Relaxed structures: Y(0001) on Al-ended Ti2AlC(0001) (211 MAX structure)

The metal film is strained to fit the substrate, and the learned potential PET-MAD placed it. DFT then relaxed the substrate's upper half and the film's two nearest planes, with the rest of the film rigid.

The substrate's slab alone (26 Al, 26 C and 52 Ti atoms), relaxed in r2SCAN+rVV10:
104
Lattice="-3.0494 10.5635 0 -10.673 2.6409 0 0 0 33.644" pbc="T T F"
Ti -6.099 1.761 5.5
Ti -3.05 1.761 5.5
Ti -10.674 4.401 5.5
Ti -7.624 4.401 5.5
Ti -4.575 4.401 5.5
Ti -1.525 4.401 5.5
Ti -9.149 7.042 5.5
Ti -6.099 7.042 5.5
Ti -3.05 7.042 5.5
Ti -10.674 9.683 5.5
Ti -7.624 9.683 5.5
Ti -4.575 9.683 5.5
Ti -12.198 12.324 5.5
C -0.001 0 6.618
C -7.624 2.641 6.618
C -4.575 2.641 6.618
C -1.525 2.641 6.618
C -9.149 5.281 6.618
C -6.099 5.281 6.618
C -3.05 5.281 6.618
C -10.674 7.922 6.618
C -7.624 7.922 6.618
C -4.575 7.922 6.618
C -12.198 10.563 6.618
C -9.149 10.563 6.618
C -6.099 10.563 6.618
Ti -1.525 0.88 7.792
Ti -9.149 3.52 7.792
Ti -6.099 3.52 7.792
Ti -3.05 3.52 7.792
Ti -10.674 6.161 7.792
Ti -7.624 6.161 7.792
Ti -4.575 6.161 7.792
Ti -12.198 8.802 7.792
Ti -9.149 8.802 7.792
Ti -6.099 8.802 7.792
Ti -3.05 8.802 7.792
Ti -10.674 11.443 7.792
Ti -7.624 11.443 7.792
Al -6.099 1.761 10.059
Al -3.049 1.761 10.059
Al -10.673 4.401 10.059
Al -7.624 4.401 10.059
Al -4.574 4.401 10.059
Al -1.525 4.401 10.059
Al -9.148 7.042 10.059
Al -6.099 7.042 10.059
Al -3.049 7.042 10.059
Al -10.673 9.683 10.059
Al -7.623 9.683 10.059
Al -4.574 9.683 10.059
Al -12.198 12.324 10.059
Ti -1.525 0.88 12.334
Ti -9.148 3.521 12.334
Ti -6.099 3.521 12.334
Ti -3.049 3.521 12.334
Ti -10.673 6.162 12.334
Ti -7.623 6.162 12.334
Ti -4.574 6.162 12.334
Ti -12.198 8.803 12.334
Ti -9.148 8.803 12.334
Ti -6.099 8.803 12.334
Ti -3.049 8.803 12.334
Ti -10.673 11.444 12.334
Ti -7.624 11.444 12.334
C 0 0 13.472
C -7.624 2.641 13.472
C -4.574 2.641 13.472
C -1.525 2.641 13.472
C -9.149 5.282 13.472
C -6.099 5.282 13.472
C -3.05 5.282 13.472
C -10.673 7.923 13.472
C -7.624 7.923 13.472
C -4.574 7.923 13.472
C -12.198 10.564 13.472
C -9.149 10.564 13.472
C -6.099 10.564 13.472
Ti -6.099 1.761 14.634
Ti -3.05 1.761 14.634
Ti -10.674 4.402 14.634
Ti -7.624 4.402 14.634
Ti -4.575 4.402 14.634
Ti -1.525 4.402 14.634
Ti -9.149 7.043 14.634
Ti -6.099 7.042 14.634
Ti -3.05 7.043 14.634
Ti -10.674 9.683 14.634
Ti -7.624 9.683 14.634
Ti -4.575 9.683 14.634
Ti -12.198 12.324 14.634
Al -1.525 0.88 16.864
Al -9.149 3.521 16.864
Al -6.099 3.521 16.864
Al -3.05 3.521 16.864
Al -10.673 6.162 16.864
Al -7.624 6.162 16.864
Al -4.575 6.162 16.864
Al -12.198 8.803 16.864
Al -9.149 8.803 16.864
Al -6.099 8.803 16.864
Al -3.05 8.803 16.864
Al -10.673 11.444 16.864
Al -7.624 11.444 16.864

The strained film alone (36 Y atoms), relaxed in r2SCAN+rVV10:
36
Lattice="-3.0494 10.5635 0 -10.673 2.6409 0 0 0 33.644" pbc="T T F"
Y -2.283 2.444 19.188
Y -5.841 3.325 19.188
Y -9.399 4.205 19.188
Y -3.3 5.966 19.188
Y -6.857 6.846 19.188
Y -10.415 7.726 19.188
Y -4.316 9.487 19.188
Y -7.874 10.367 19.188
Y -11.432 11.247 19.188
Y -0.758 0.985 21.94
Y -4.316 1.865 21.94
Y -7.873 2.746 21.94
Y -1.775 4.506 21.94
Y -5.332 5.386 21.94
Y -8.89 6.267 21.94
Y -2.791 8.027 21.94
Y -6.349 8.908 21.94
Y -9.906 9.788 21.94
Y -2.281 2.453 24.826
Y -5.838 3.333 24.826
Y -9.396 4.213 24.826
Y -3.297 5.974 24.826
Y -6.855 6.854 24.826
Y -10.412 7.735 24.826
Y -4.314 9.495 24.826
Y -7.871 10.375 24.826
Y -11.429 11.256 24.826
Y -0.756 0.986 27.668
Y -4.314 1.866 27.668
Y -7.871 2.746 27.668
Y -1.772 4.507 27.668
Y -5.33 5.387 27.668
Y -8.888 6.267 27.668
Y -2.789 8.028 27.668
Y -6.347 8.908 27.668
Y -9.904 9.788 27.668
